Relaxed structures: In0.0625Ga0.9375As/Al0.6875Ga0.3125As0.75Sb0.25 on GaAs(001)

Each layer is strained to the substrate's lattice, and an alloy is one quasirandom cell.

A superlattice of the two layers (Al18As42Ga28In2Sb6), relaxed in r2SCAN:
96
Lattice="7.9917 0 0 0 7.9917 0 0 0 34.8184" pbc="T T T"
In 0.025 0.001 0.688
Ga 0.035 3.997 0.697
Ga 3.969 4.008 0.727
Ga 3.969 7.981 0.733
As 6.005 4.001 2.109
As 1.994 4.002 2.166
As 2.077 7.988 2.243
As 5.915 7.989 2.192
Ga 2.012 2.014 3.599
Ga 5.984 2.015 3.564
Ga 2.008 5.98 3.608
Ga 5.988 5.978 3.57
As 4.006 2.011 5.003
As 7.986 2 4.987
As 4.006 5.982 5.006
As 7.985 5.994 4.995
Ga 4.001 0.001 6.409
Ga 7.99 0.003 6.412
Ga 4.001 3.996 6.407
Ga 7.99 3.995 6.411
As 2.001 0.002 7.832
As 5.994 0.002 7.833
As 2.014 3.996 7.811
As 5.981 3.996 7.811
Ga 2.018 2.013 9.239
Ga 5.978 2.013 9.23
Ga 2.017 5.981 9.238
Ga 5.979 5.981 9.23
As 7.987 2.088 10.599
As 7.987 5.907 10.6
As 4.005 1.997 10.685
As 4.005 5.997 10.683
Ga 4.006 0.001 12.116
In 7.977 0.002 12.112
Ga 4.008 3.998 12.105
Ga 7.982 3.996 12.102
As 2 3.997 13.501
As 2.088 0.002 13.594
As 5.901 0.002 13.645
As 5.993 3.997 13.556
Ga 2.017 2.022 14.946
Ga 2.015 5.973 14.943
Ga 5.974 2.018 15.02
Ga 5.975 5.977 15.018
As 0.037 1.998 16.381
As 3.957 2.016 16.424
As 0.037 5.996 16.376
As 3.956 5.976 16.419
Ga 0.074 4.001 17.797
Al 3.897 3.998 17.835
Al 0.106 7.988 17.803
Al 3.889 7.989 17.817
As 1.98 4 19.318
Sb 5.999 7.983 19.34
Sb 6.001 4.001 19.354
As 1.992 7.985 19.355
Al 1.982 2.022 20.757
Al 1.994 5.967 20.778
Al 6.014 1.992 20.975
Al 6.004 5.997 20.999
As 3.938 2.018 22.245
As 0.064 2.018 22.304
As 0.067 5.969 22.314
As 3.938 5.967 22.299
Al 3.884 0.024 23.643
Al 0.119 0.001 23.682
Ga 3.977 3.961 23.742
Al 0.016 3.989 23.773
As 2.016 0.024 25.179
Sb 5.982 0.012 25.18
As 2.01 3.974 25.181
As 5.976 3.967 25.191
Al 2.08 5.994 26.534
Ga 1.998 2.003 26.631
Ga 5.895 5.899 26.677
Ga 5.993 2.071 26.755
As 0.051 2.018 28.131
As 3.944 2.003 28.111
Sb 0.039 5.981 28.132
As 3.924 5.989 28.106
Al 3.902 0.002 29.536
Al 3.869 3.995 29.513
Al 0.104 0.108 29.644
Ga 0.115 3.909 29.667
As 2.035 0.018 31.128
Sb 5.97 0.019 31.131
As 2.058 3.978 31.127
Sb 5.942 3.975 31.078
Al 2.027 5.983 32.545
Al 2.05 2.009 32.577
Al 5.979 5.969 32.725
Al 5.949 2.022 32.767
As 0.05 2.096 33.993
As 0.053 5.898 33.99
As 3.948 1.996 34.145
As 3.955 5.996 34.097
